Relaxed structures from a DFT study of F on O's site in amorphous In-Zn oxide (In:Zn = 1:3)

They can include metastable forms and reference structures, such as a clean host or a free molecule. Learned potentials proposed many of the starting structures, and made any amorphous part.

A periodic cell (FIn18O80Zn54, charge +1), relaxed in r2SCAN:
153
Lattice="12.4634 0 0 0 12.4634 0 0 0 12.4634" pbc="T T T"
O 10.433 3.437 0.064
O 10.425 7.001 0.14
O 3.268 3.659 0.447
Zn 7.648 7.691 0.362
Zn 7.106 4.7 0.79
Zn 11.025 5.093 0.835
Zn 4.319 2.083 0.883
Zn 4.023 5.406 0.859
In 10.563 9.079 1.002
O 6.163 11.85 0.959
O 0.646 2.007 1.136
Zn 2.804 8.204 1.189
O 4.79 8.81 1.198
Zn 9.987 12.133 1.227
Zn 8.986 2.782 1.258
Zn 1.557 3.931 1.325
O 8.919 10.406 1.322
Zn 0.718 10.466 1.28
O 0.109 8.435 1.395
In 4.28 11.019 1.369
O 3.25 0.549 1.585
O 2.564 6.39 1.683
O 5.806 2.614 1.897
O 5.688 5.639 1.899
O 2.44 10.003 1.915
Zn 6.698 0.927 1.958
O 8.744 1.018 1.991
O 11.506 11.097 2.017
O 8.573 4.483 2.071
O 7.755 7.617 2.237
O 11.261 5.742 2.684
In 5.667 7.666 2.799
Zn 0.32 1.671 3.032
In 9.186 6.22 2.954
O 10.133 8.326 2.996
Zn 5.481 4.086 3.085
O 1.311 3.396 3.306
In 8.457 9.563 3.274
In 12.124 7.766 3.453
Zn 3.037 0.616 3.616
Zn 2.921 6.455 3.578
O 6.446 9.566 3.644
O 4.052 11.397 3.601
Zn 0.064 4.758 3.792
O 11.017 1.07 3.923
O 6.694 0.628 4.008
O 3.798 8.223 4.047
In 8.821 0.762 4.09
O 3.875 4.851 4.097
In 2.596 9.96 4.104
In 11.643 11.44 4.079
O 1.142 0.245 4.176
O 1.105 6.44 4.198
O 0.455 9.631 4.197
Zn 5.854 11.36 4.228
O 9.21 11.183 4.525
Zn 2.646 3.546 4.803
O 6.244 3.767 4.872
O 6.046 7.009 4.878
O 8.753 5.656 4.96
Zn 5.682 1.911 5.105
O 3.599 1.787 5.171
O 11.564 4.035 5.365
Zn 5.269 8.803 5.389
Zn 10.89 2.21 5.543
Zn 8.031 3.904 5.531
Zn 5.157 5.372 5.46
O 11.403 7.327 5.496
O 8.946 2.136 5.68
Zn 10.526 5.575 5.723
Zn 7.687 7.078 5.875
O 8.737 8.744 6.007
O 6.035 10.677 6.029
Zn 0.789 0.492 6.087
Zn 0.81 6.524 6.093
Zn 0.464 9.683 6.204
O 2.384 10.269 6.244
O 11.916 11.377 6.198
O 1.749 4.685 6.347
In 8.073 10.667 6.465
Zn 0.157 3.681 7.017
O 5.875 1.654 7.053
O 12.066 1.811 7.063
O 0.881 8.062 7.231
In 10.314 8.07 7.197
O 4.607 8.595 7.248
O 4.667 5.206 7.35
In 3.865 1.112 7.384
O 7.809 3.761 7.545
O 10.346 6.032 7.609
Zn 2.732 8.633 7.561
O 8.886 12.237 7.645
O 1.826 0.568 7.735
Zn 8.469 1.822 7.68
O 7.296 6.69 7.736
Zn 5.306 10.379 7.83
Zn 10.83 11.665 7.775
Zn 5.285 6.929 7.989
In 5.775 3.52 8.065
Zn 2.311 11.202 8.052
In 2.674 4.7 8.217
Zn 8.606 5.357 8.348
O 10.994 9.66 8.377
O 7.197 10.108 8.447
O 3.7 2.853 8.531
O 4.164 11.754 8.54
O 0.434 4.318 8.826
F 2.895 6.869 8.759
Zn 0.345 1.333 8.946
Zn 7.352 8.255 9.068
Zn 0.258 8.619 9.089
Zn 11.464 5.589 9.185
O 1.818 9.764 9.19
Zn 7.527 11.864 9.256
O 11.481 12.389 9.453
O 9.17 7.879 9.585
O 8.789 1.994 9.661
O 5.703 7.555 9.792
O 9.719 5.003 9.946
O 6.293 0.535 10.094
O 12.252 7.098 10.098
O 5.773 3.867 10.163
In 9.764 9.717 10.17
O 2.706 4.725 10.325
Zn 9.796 0.587 10.425
Zn 4.611 12.219 10.502
Zn 3.887 3.171 10.649
Zn 5.982 5.742 10.729
O 0.722 2.029 10.779
Zn 6.87 2.158 10.779
Zn 0.918 4.02 10.769
Zn 2.9 6.574 10.812
O 8.718 11.384 10.782
Zn 9.197 3.493 10.939
Zn 9.352 6.554 11.033
Zn 2.301 10.01 11.045
Zn 11.961 11.558 11.188
O 3.794 1.353 11.395
O 4.147 10.544 11.514
In 5.155 8.623 11.556
O 11.278 9.743 11.573
O 2.119 8.127 11.711
O 7.199 9.128 11.696
O 7.575 6.059 11.837
O 4.549 6.535 11.819
O 1.246 11.419 12.013
O 10.782 0.422 12.112
In 0.201 7.186 12.128
Zn 11.737 2.099 12.225
O 7.697 3.091 12.191
In 1.952 0.937 12.328
O 0.421 5.033 12.43
Zn 7.505 10.907 12.414

A periodic cell (FIn18O80Zn54, charge +1), relaxed in HSE06:
153
Lattice="12.4634 0 0 0 12.4634 0 0 0 12.4634" pbc="T T T"
O 10.442 3.431 0.065
O 10.425 7.011 0.14
O 3.278 3.666 0.449
Zn 7.633 7.685 0.374
Zn 7.132 4.712 0.792
Zn 11.015 5.096 0.841
Zn 4.304 2.081 0.893
Zn 4.033 5.417 0.864
In 10.566 9.07 1.005
O 6.16 11.832 0.984
O 0.664 2 1.131
Zn 2.818 8.197 1.174
O 4.796 8.8 1.2
Zn 9.997 12.134 1.24
Zn 8.983 2.779 1.252
Zn 1.565 3.938 1.317
O 8.937 10.399 1.318
Zn 0.721 10.452 1.274
O 0.097 8.427 1.395
In 4.279 11.009 1.367
O 3.249 0.532 1.577
O 2.566 6.388 1.681
O 5.789 2.589 1.919
O 5.698 5.646 1.905
O 2.447 9.995 1.91
Zn 6.703 0.914 1.98
O 8.752 1.019 2.017
O 11.518 11.104 2.031
O 8.604 4.498 2.058
O 7.764 7.61 2.247
O 11.247 5.755 2.694
In 5.681 7.673 2.804
Zn 0.323 1.682 3.029
In 9.183 6.223 2.964
O 10.131 8.336 2.996
Zn 5.487 4.087 3.08
O 1.293 3.413 3.302
In 8.465 9.576 3.258
In 12.114 7.774 3.452
Zn 3.039 0.593 3.621
Zn 2.913 6.448 3.571
O 6.466 9.562 3.623
O 4.049 11.377 3.596
Zn 0.054 4.775 3.805
O 11.017 1.063 3.931
O 6.703 0.618 4.028
O 3.807 8.217 4.037
In 8.825 0.748 4.106
O 3.873 4.851 4.097
In 2.607 9.937 4.089
In 11.681 11.456 4.072
O 1.139 0.258 4.176
O 1.095 6.459 4.194
O 0.471 9.632 4.18
Zn 5.859 11.346 4.212
O 9.18 11.177 4.531
Zn 2.645 3.545 4.792
O 6.24 3.766 4.871
O 6.049 7.013 4.88
O 8.75 5.657 4.958
Zn 5.681 1.909 5.112
O 3.595 1.782 5.173
O 11.556 4.054 5.38
Zn 5.262 8.794 5.391
Zn 10.89 2.225 5.535
Zn 8.023 3.898 5.534
Zn 5.156 5.372 5.455
O 11.401 7.341 5.491
O 8.948 2.131 5.676
Zn 10.515 5.594 5.727
Zn 7.688 7.08 5.883
O 8.738 8.747 6.037
O 6.039 10.655 6.009
Zn 0.779 0.493 6.094
Zn 0.812 6.526 6.088
Zn 0.48 9.683 6.181
O 2.392 10.263 6.225
O 11.915 11.37 6.184
O 1.748 4.688 6.357
In 8.06 10.659 6.463
Zn 0.152 3.686 7.027
O 5.852 1.674 7.064
O 12.066 1.818 7.058
O 0.879 8.065 7.221
In 10.325 8.083 7.18
O 4.597 8.593 7.247
In 3.854 1.133 7.383
O 4.665 5.209 7.351
O 7.8 3.762 7.548
O 10.341 6.064 7.61
Zn 2.727 8.637 7.564
O 8.882 12.219 7.635
O 1.829 0.57 7.73
Zn 8.474 1.823 7.684
O 7.292 6.694 7.744
Zn 5.297 10.384 7.807
Zn 10.825 11.652 7.768
Zn 5.288 6.936 7.99
Zn 2.333 11.205 8.031
In 5.768 3.533 8.059
In 2.673 4.701 8.215
Zn 8.606 5.361 8.344
O 10.995 9.646 8.374
O 7.175 10.109 8.433
O 3.693 2.865 8.52
O 4.172 11.777 8.521
O 0.424 4.339 8.827
F 2.88 6.864 8.756
Zn 0.343 1.319 8.948
Zn 7.347 8.265 9.072
Zn 0.274 8.615 9.08
Zn 11.455 5.609 9.188
O 1.828 9.772 9.18
Zn 7.53 11.838 9.266
O 11.481 12.376 9.448
O 9.152 7.898 9.617
O 8.797 1.988 9.665
O 5.695 7.561 9.797
O 9.712 5.007 9.946
O 6.315 0.506 10.136
O 5.773 3.865 10.148
O 12.24 7.117 10.11
In 9.801 9.705 10.175
O 2.703 4.723 10.313
Zn 9.794 0.562 10.418
Zn 4.612 12.223 10.498
Zn 3.885 3.17 10.639
Zn 5.978 5.749 10.729
O 0.721 2.026 10.781
Zn 6.882 2.162 10.762
Zn 0.919 4.019 10.762
Zn 2.898 6.571 10.809
O 8.736 11.352 10.771
Zn 9.21 3.489 10.942
Zn 9.344 6.554 11.035
Zn 2.299 10.005 11.042
Zn 11.958 11.569 11.202
O 3.778 1.352 11.389
O 4.147 10.53 11.511
In 5.153 8.622 11.56
O 11.28 9.753 11.592
O 2.101 8.119 11.71
O 7.173 9.122 11.72
O 7.568 6.063 11.837
O 4.542 6.545 11.815
O 1.249 11.425 12.011
O 10.774 0.426 12.115
In 0.192 7.185 12.131
Zn 11.745 2.092 12.235
O 7.7 3.092 12.191
In 1.956 0.93 12.328
O 0.412 5.044 12.427
Zn 7.503 10.895 12.423

A periodic cell (FIn18O80Zn54, charge -1), relaxed in r2SCAN:
153
Lattice="12.4634 0 0 0 12.4634 0 0 0 12.4634" pbc="T T T"
O 10.461 3.457 0.076
O 10.435 7.006 0.162
O 3.279 3.712 0.305
Zn 7.634 7.78 0.414
Zn 4.337 2.098 0.753
Zn 7.139 4.746 0.81
Zn 4.019 5.448 0.832
Zn 11.062 5.105 0.878
In 10.584 9.071 1.049
O 6.191 11.841 1
O 0.684 1.993 1.13
Zn 1.569 3.956 1.25
Zn 2.791 8.173 1.182
O 4.799 8.779 1.178
Zn 9.98 12.118 1.241
Zn 9.009 2.8 1.258
Zn 0.729 10.428 1.281
In 4.297 10.992 1.309
O 0.121 8.398 1.427
O 8.927 10.385 1.36
O 3.284 0.525 1.5
O 2.572 6.375 1.747
O 5.771 2.616 1.843
O 5.678 5.642 1.888
O 2.453 9.975 1.904
Zn 6.696 0.951 1.951
O 8.75 1.034 1.971
O 11.517 11.083 2.013
O 8.627 4.515 2.074
O 7.788 7.612 2.278
O 11.332 5.742 2.739
In 5.679 7.661 2.8
Zn 0.348 1.709 3.014
In 9.247 6.231 2.994
Zn 5.453 4.064 3.053
O 10.177 8.318 3.05
O 1.335 3.447 3.202
In 8.489 9.549 3.341
Zn 3.046 0.535 3.486
In 12.186 7.745 3.532
O 4.094 11.329 3.515
Zn 2.933 6.43 3.646
O 6.464 9.554 3.663
O 11.026 1.116 3.87
Zn 0.165 4.786 3.878
O 6.748 0.635 3.979
In 8.849 0.789 4.074
O 3.877 4.804 4.114
O 3.84 8.197 4.053
In 2.642 9.931 4.102
In 11.682 11.474 4.055
O 1.138 0.279 4.167
O 0.499 9.645 4.186
Zn 5.871 11.386 4.188
O 1.167 6.433 4.41
O 9.246 11.216 4.521
Zn 2.721 3.341 4.647
O 6.294 3.77 4.801
O 3.764 1.64 4.894
O 6.097 6.999 4.86
O 8.835 5.666 4.998
Zn 5.73 1.897 5.091
O 11.685 4.05 5.444
Zn 5.21 5.353 5.434
Zn 5.351 8.826 5.38
Zn 10.894 2.272 5.484
Zn 8.034 3.939 5.543
O 11.448 7.34 5.553
O 8.951 2.18 5.659
Zn 10.613 5.574 5.803
Zn 7.733 7.094 5.87
O 8.758 8.792 5.975
O 6.111 10.766 5.993
Zn 0.729 0.555 6.094
Zn 0.502 9.772 6.2
O 2.426 10.355 6.221
O 11.893 11.39 6.159
Zn 0.883 6.509 6.361
O 2.079 3.144 6.459
In 8.125 10.729 6.477
O 5.64 1.77 7.025
O 11.815 1.656 7.074
Zn 0.256 3.508 7.07
In 3.536 1.494 7.211
In 10.352 8.134 7.188
O 4.67 8.712 7.212
O 4.697 5.274 7.307
O 0.898 8.22 7.256
O 7.793 3.782 7.556
O 10.287 6.102 7.638
Zn 2.777 8.755 7.556
Zn 8.617 1.914 7.707
O 7.285 6.763 7.718
O 8.9 12.321 7.657
O 1.694 0.609 7.788
Zn 5.299 10.563 7.755
Zn 10.877 11.83 7.75
In 2.598 4.816 7.901
Zn 5.248 7.014 7.998
In 5.738 3.556 8.112
Zn 2.34 11.304 8.075
Zn 8.547 5.414 8.359
O 10.983 9.732 8.375
O 7.203 10.193 8.428
O 4.152 11.892 8.495
O 3.7 3.019 8.643
F 3.124 7.171 8.84
O 12.37 3.862 8.95
Zn 0.194 1.499 8.988
Zn 7.365 8.338 9.023
Zn 0.277 8.653 9.095
Zn 11.399 5.528 9.172
O 1.797 9.865 9.211
Zn 7.549 11.926 9.269
O 11.448 12.419 9.505
O 9.152 7.949 9.631
O 8.823 2.041 9.685
O 5.773 7.587 9.8
O 9.61 5.078 9.976
O 12.245 7.074 10.037
O 2.488 4.847 10.109
O 6.349 0.551 10.201
O 5.781 3.929 10.211
In 9.804 9.778 10.166
Zn 4.579 12.325 10.383
Zn 9.79 0.621 10.475
Zn 3.751 3.327 10.62
Zn 0.83 4.024 10.699
Zn 5.99 5.796 10.74
Zn 2.829 6.605 10.741
O 0.74 2.004 10.843
Zn 6.836 2.24 10.798
O 8.729 11.411 10.812
Zn 9.22 3.529 10.953
Zn 2.317 10.031 11.046
Zn 9.304 6.623 11.067
Zn 11.972 11.572 11.202
O 3.792 1.412 11.349
In 5.146 8.64 11.524
O 4.162 10.574 11.496
O 11.296 9.736 11.604
O 2.08 8.148 11.72
O 7.175 9.177 11.725
O 4.481 6.558 11.763
O 7.544 6.138 11.9
O 1.243 11.405 12.035
In 0.165 7.208 12.085
O 10.788 0.428 12.151
O 7.719 3.137 12.213
In 1.964 0.92 12.289
Zn 11.754 2.104 12.252
O 0.414 5.057 12.41
Zn 7.52 10.947 12.419

A periodic cell (FIn18O80Zn54, charge -1), relaxed in HSE06:
153
Lattice="12.4634 0 0 0 12.4634 0 0 0 12.4634" pbc="T T T"
O 10.472 3.437 0.068
O 10.432 7.021 0.163
O 3.286 3.717 0.325
Zn 7.628 7.766 0.421
Zn 4.325 2.098 0.767
Zn 7.176 4.764 0.81
Zn 4.033 5.456 0.841
Zn 11.016 5.103 0.892
In 10.591 9.071 1.047
O 6.189 11.826 1.02
O 0.705 1.976 1.128
Zn 9.008 2.795 1.245
Zn 1.566 3.963 1.243
Zn 2.807 8.172 1.169
O 4.809 8.765 1.189
Zn 0.737 10.417 1.273
O 8.947 10.387 1.35
In 4.3 10.979 1.312
Zn 9.996 12.126 1.255
O 0.108 8.397 1.427
O 3.288 0.505 1.488
O 2.576 6.376 1.738
O 5.766 2.593 1.86
O 5.7 5.646 1.892
O 2.461 9.969 1.906
Zn 6.7 0.935 1.975
O 8.759 1.04 2
O 8.711 4.559 2.019
O 11.53 11.09 2.026
O 7.795 7.611 2.285
O 11.319 5.772 2.751
In 5.694 7.666 2.809
Zn 0.344 1.718 3.012
Zn 5.455 4.064 3.046
In 9.248 6.254 3.014
O 10.17 8.341 3.046
O 1.3 3.467 3.195
In 8.491 9.573 3.31
Zn 3.046 0.517 3.478
In 12.174 7.761 3.533
O 4.091 11.315 3.517
Zn 2.921 6.433 3.634
O 6.483 9.555 3.642
O 11.023 1.104 3.881
Zn 0.148 4.813 3.887
O 6.754 0.623 4.002
O 3.849 8.195 4.044
In 11.72 11.487 4.048
In 8.851 0.772 4.093
O 3.877 4.814 4.103
In 2.653 9.914 4.093
O 1.135 0.288 4.162
O 0.515 9.649 4.172
Zn 5.872 11.371 4.191
O 1.157 6.461 4.403
O 9.211 11.207 4.528
Zn 2.705 3.358 4.619
O 6.292 3.773 4.796
O 3.751 1.661 4.86
O 6.105 7.006 4.86
O 8.828 5.662 4.996
Zn 5.716 1.9 5.082
Zn 5.205 5.358 5.424
Zn 5.342 8.814 5.382
Zn 10.893 2.281 5.482
Zn 8.024 3.93 5.55
O 11.671 4.064 5.45
O 11.434 7.355 5.535
O 8.953 2.174 5.656
Zn 10.606 5.594 5.802
Zn 7.736 7.098 5.884
O 8.763 8.789 6.02
O 6.11 10.726 5.987
Zn 0.719 0.551 6.098
O 11.889 11.385 6.145
Zn 0.52 9.778 6.182
O 2.435 10.345 6.207
O 2.066 3.152 6.436
Zn 0.923 6.509 6.364
In 8.112 10.713 6.478
O 5.578 1.796 7.016
O 11.821 1.662 7.069
Zn 0.251 3.514 7.069
In 3.487 1.577 7.159
In 10.377 8.146 7.17
O 4.649 8.691 7.207
O 4.697 5.277 7.302
O 0.872 8.227 7.252
O 7.778 3.769 7.56
O 10.288 6.13 7.637
Zn 2.759 8.757 7.571
O 8.892 12.303 7.643
Zn 8.627 1.908 7.712
O 7.278 6.752 7.727
Zn 10.868 11.808 7.748
O 1.721 0.612 7.768
Zn 5.302 10.524 7.758
In 2.59 4.842 7.903
Zn 5.245 7.014 8.004
In 5.72 3.568 8.101
Zn 2.386 11.313 8.063
Zn 8.552 5.408 8.35
O 10.973 9.722 8.378
O 7.204 10.181 8.421
O 4.18 11.834 8.54
O 3.679 3.053 8.625
F 3.112 7.188 8.864
Zn 0.196 1.493 8.986
O 12.363 3.869 8.951
Zn 7.366 8.329 9.026
Zn 0.287 8.646 9.1
Zn 11.394 5.538 9.17
O 1.795 9.876 9.202
Zn 7.543 11.9 9.277
O 11.454 12.414 9.496
O 8.834 2.032 9.688
O 9.138 7.961 9.664
O 5.765 7.594 9.807
O 9.607 5.075 9.971
O 2.485 4.846 10.119
O 12.24 7.079 10.058
O 6.373 0.537 10.235
O 5.782 3.927 10.191
In 9.822 9.765 10.171
Zn 4.594 12.328 10.391
Zn 9.79 0.595 10.466
Zn 3.747 3.323 10.608
Zn 0.828 4.023 10.695
Zn 5.985 5.8 10.739
O 0.747 1.998 10.846
Zn 6.85 2.249 10.782
Zn 2.828 6.603 10.752
O 8.739 11.386 10.8
Zn 9.238 3.52 10.951
Zn 2.318 10.024 11.04
Zn 9.308 6.616 11.065
Zn 11.972 11.581 11.208
O 3.784 1.417 11.348
In 5.15 8.637 11.534
O 4.159 10.548 11.522
O 11.289 9.752 11.614
O 2.057 8.141 11.726
O 4.481 6.568 11.767
O 7.157 9.171 11.751
O 7.541 6.142 11.89
O 1.246 11.41 12.031
In 0.158 7.191 12.102
O 10.782 0.429 12.15
O 7.723 3.143 12.211
In 1.973 0.913 12.286
Zn 11.77 2.09 12.26
O 0.389 5.058 12.421
Zn 7.518 10.938 12.423
